Relaxed structures: I-42d CdSnAs2(101) on P-3m1 CaMg2N2(0001)

2 cells of CdSnAs2(101) on 8 of CaMg2N2(0001), with [010] along [1-100]; the film is strained by +4.7% and −0.3% in the plane and −1.5% along its normal. The learned potential PET-MAD placed the film on the substrate, for up to three pairs of terminations. DFT then relaxed up to 6 Å on each side of the interface, with the rest of the substrate held and the rest of the film rigid, and the same atoms of each slab alone.

The interface (40 As, 24 Ca, 20 Cd, 48 Mg, 48 N and 20 Sn atoms), relaxed in r2SCAN+rVV10:
200
Lattice="0 6.1023 0 -14.0926 0 0 0 0 60.48" pbc="T T F"
Mg -12.331 1.019 7.856
Mg -8.808 1.019 7.856
Mg -5.285 1.019 7.856
Mg -1.761 1.019 7.856
Mg -10.569 4.07 7.856
Mg -7.046 4.07 7.856
Mg -3.523 4.07 7.856
Mg 0 4.07 7.856
N -10.569 2.035 8.447
N -7.046 2.035 8.447
N -3.522 2.035 8.447
N 0.001 2.035 8.447
N -12.33 5.086 8.447
N -8.807 5.086 8.447
N -5.284 5.086 8.447
N -1.761 5.086 8.447
Ca -14.086 0.004 10.049
Ca -10.563 0.004 10.049
Ca -7.04 0.004 10.049
Ca -3.517 0.004 10.049
Ca -12.324 3.055 10.049
Ca -8.801 3.055 10.049
Ca -5.278 3.055 10.049
Ca -1.755 3.055 10.049
N -12.33 1.017 11.675
N -8.807 1.017 11.675
N -5.284 1.017 11.675
N -1.761 1.017 11.675
N -10.569 4.068 11.675
N -7.045 4.068 11.675
N -3.522 4.068 11.675
N 0.001 4.068 11.675
Mg -10.569 2.034 12.22
Mg -7.046 2.034 12.22
Mg -3.523 2.034 12.22
Mg 0.001 2.034 12.22
Mg -12.33 5.085 12.22
Mg -8.807 5.085 12.22
Mg -5.284 5.085 12.22
Mg -1.761 5.085 12.22
Mg -12.331 1.017 13.909
Mg -8.808 1.017 13.909
Mg -5.285 1.017 13.909
Mg -1.762 1.017 13.909
Mg -10.569 4.068 13.909
Mg -7.046 4.068 13.909
Mg -3.523 4.068 13.909
Mg 0 4.068 13.909
N -10.569 2.034 14.467
N -7.046 2.034 14.467
N -3.523 2.034 14.467
N 0 2.034 14.467
N -12.331 5.085 14.467
N -8.808 5.085 14.467
N -5.285 5.085 14.467
N -1.762 5.085 14.467
Ca -10.569 0 16.084
Ca -7.046 0 16.084
Ca -3.523 0 16.084
Ca 0 0 16.084
Ca -12.331 3.051 16.084
Ca -8.808 3.051 16.084
Ca -5.285 3.051 16.084
Ca -1.762 3.051 16.084
N -12.331 1.017 17.701
N -8.808 1.017 17.701
N -5.285 1.017 17.701
N -1.762 1.017 17.701
N -10.569 4.068 17.701
N -7.046 4.068 17.701
N -3.523 4.068 17.701
N 0 4.068 17.701
Mg -10.569 2.034 18.259
Mg -7.046 2.034 18.259
Mg -3.523 2.034 18.259
Mg 0 2.034 18.259
Mg -12.331 5.085 18.259
Mg -8.808 5.085 18.259
Mg -5.285 5.085 18.259
Mg -1.762 5.085 18.259
Mg -5.291 1.044 19.944
Mg -1.788 1.017 19.944
Mg -7.027 4.091 19.949
Mg -3.544 4.083 19.945
Mg -12.326 1.004 19.995
Mg -8.781 1.028 19.964
Mg -10.563 4.04 19.976
Mg -0.004 4.046 19.962
N -7.047 2.062 20.493
N -3.521 2.051 20.477
N -8.82 5.087 20.509
N -5.286 5.115 20.485
N -1.743 5.081 20.496
N -14.082 2.019 20.564
N -10.583 2.018 20.575
N -12.335 5.065 20.606
Ca -3.606 0.007 22.135
Ca -1.897 3.024 22.09
Ca -8.661 3.072 22.137
Ca -10.405 6.049 22.088
Ca -0.156 6.093 22.073
Ca -6.963 0.028 22.193
Ca -12.339 3.083 22.176
Ca -5.284 3.069 22.199
N -1.816 0.977 23.514
N -8.725 1.034 23.604
N -3.535 4.047 23.597
N -5.275 1.012 23.707
N -7.019 4.076 23.705
N -10.565 4.141 23.772
N -0.051 4.13 23.963
N -12.331 1.173 24.135
Mg -10.338 2.042 24.242
Mg -1.925 5.129 24.318
Mg -3.538 2.009 24.412
Mg -0.336 2.022 24.404
Mg -12.358 5.151 24.368
Mg -8.669 5.174 24.418
Mg -6.968 2.058 24.481
Mg -5.25 5.08 24.462
As -12.3 1.848 25.988
Cd -10.59 3.838 26.278
Cd -0.154 3.918 26.449
As -2.361 2.45 26.875
As -8.983 5.615 27.206
Sn -4.439 4.196 27.335
As -6.393 2.321 27.868
Sn -11.267 0.543 28.029
As -13.555 5.372 28.473
Sn -1.651 0.854 28.869
Sn -8.29 3.741 28.973
As -10.597 2.471 29.643
As -3.64 5.394 29.585
Cd -5.698 0.947 30.079
Cd -12.839 3.724 30.426
As -0.842 2.266 30.936
As -7.758 5.399 30.939
Cd -9.928 0.786 31.596
Cd -2.882 3.837 31.596
As -5.003 2.346 32.297
As -12.049 5.397 32.297
Sn -0.071 0.787 32.947
Sn -7.118 3.838 32.947
As -9.226 2.359 33.621
As -2.18 5.41 33.621
Sn -4.308 0.779 34.285
Sn -11.355 3.83 34.285
As -13.483 2.366 34.933
As -6.436 5.417 34.933
Cd -8.581 0.767 35.642
Cd -1.534 3.818 35.642
As -3.675 2.335 36.304
As -10.721 5.386 36.304
Cd -12.842 0.786 36.965
Cd -5.796 3.837 36.965
As -7.917 2.346 37.667
As -0.871 5.397 37.667
Sn -2.985 0.787 38.316
Sn -10.032 3.838 38.316
As -12.14 2.359 38.99
As -5.094 5.41 38.99
Sn -7.222 0.779 39.655
Sn -0.176 3.83 39.655
As -2.304 2.366 40.302
As -9.351 5.417 40.302
Cd -11.495 0.767 41.012
Cd -4.448 3.818 41.012
As -6.589 2.335 41.674
As -13.635 5.386 41.674
Cd -1.664 0.786 42.335
Cd -8.71 3.837 42.335
As -10.831 2.346 43.036
As -3.784 5.397 43.036
Sn -5.899 0.787 43.686
Sn -12.946 3.838 43.686
As -0.962 2.359 44.36
As -8.008 5.41 44.36
Sn -10.136 0.779 45.024
Sn -3.09 3.83 45.024
As -5.218 2.366 45.672
As -12.264 5.417 45.672
Cd -0.316 0.767 46.382
Cd -7.362 3.818 46.382
As -9.448 2.329 47.039
As -2.396 5.353 47.053
Cd -4.527 0.763 47.653
Cd -11.423 3.97 47.771
As -13.602 2.427 48.296
As -6.661 5.426 48.337
Sn -8.767 0.826 49.09
Sn -1.672 3.782 49.058
As -3.783 2.327 49.661
Sn -13.052 0.456 49.864
As -10.762 5.365 50.003
Sn -5.89 3.862 50.335
As -8.11 2.548 51.018
As -0.783 5.176 51.116
Cd -3.151 0.283 51.218
Cd -6.582 0.758 51.988
As -4.983 4.992 52.505

The strained slab of I-42d CdSnAs2(101) alone (40 As, 20 Cd and 20 Sn atoms), relaxed in r2SCAN+rVV10:
80
Lattice="0 6.1023 0 -14.0926 0 0 0 0 40.32" pbc="T T F"
As -12.231 2.023 6.606
Cd -10.638 3.891 7.132
Cd -14.058 3.408 7.925
As -2.342 2.217 8.051
As -9.127 5.679 8.116
Sn -11.34 0.903 8.798
As -6.478 2.412 9.138
Sn -4.172 3.573 9.325
As -13.441 5.472 9.458
Sn -1.442 0.82 10.099
Sn -8.48 3.969 10.056
As -10.578 2.466 10.793
As -3.621 5.58 10.834
Cd -5.82 1.005 11.362
Cd -12.72 3.904 11.475
As -0.752 2.386 12.102
As -7.789 5.461 12.109
Cd -9.887 0.872 12.771
Cd -2.841 3.923 12.771
As -4.962 2.432 13.472
As -12.008 5.483 13.472
Sn -0.03 0.873 14.122
Sn -7.077 3.924 14.122
As -9.185 2.445 14.796
As -2.139 5.496 14.796
Sn -4.267 0.865 15.46
Sn -11.313 3.916 15.46
As -13.442 2.452 16.108
As -6.395 5.503 16.108
Cd -8.539 0.853 16.818
Cd -1.493 3.904 16.818
As -3.634 2.421 17.479
As -10.68 5.472 17.479
Cd -12.801 0.872 18.141
Cd -5.755 3.923 18.141
As -7.875 2.432 18.842
As -0.829 5.483 18.842
Sn -2.944 0.873 19.491
Sn -9.99 3.924 19.491
As -12.099 2.445 20.166
As -5.053 5.496 20.166
Sn -7.181 0.865 20.83
Sn -0.135 3.916 20.83
As -2.263 2.452 21.477
As -9.309 5.503 21.477
Cd -11.453 0.853 22.187
Cd -4.407 3.904 22.187
As -6.548 2.421 22.849
As -13.594 5.472 22.849
Cd -1.623 0.872 23.51
Cd -8.669 3.923 23.51
As -10.79 2.432 24.211
As -3.743 5.483 24.211
Sn -5.858 0.873 24.861
Sn -12.904 3.924 24.861
As -0.92 2.445 25.535
As -7.967 5.496 25.535
Sn -10.095 0.865 26.2
Sn -3.049 3.916 26.2
As -5.177 2.452 26.847
As -12.223 5.503 26.847
Cd -0.275 0.853 27.557
Cd -7.321 3.904 27.557
As -9.406 2.415 28.214
As -2.354 5.439 28.229
Cd -4.486 0.849 28.829
Cd -11.382 4.056 28.947
As -13.561 2.513 29.472
As -6.62 5.512 29.513
Sn -1.631 3.868 30.233
Sn -8.726 0.912 30.266
As -3.742 2.413 30.837
Sn -13.01 0.542 31.039
As -10.721 5.45 31.179
Sn -5.849 3.948 31.511
As -8.069 2.633 32.194
As -0.742 5.262 32.291
Cd -3.11 0.369 32.394
Cd -6.541 0.844 33.163
As -4.942 5.078 33.68
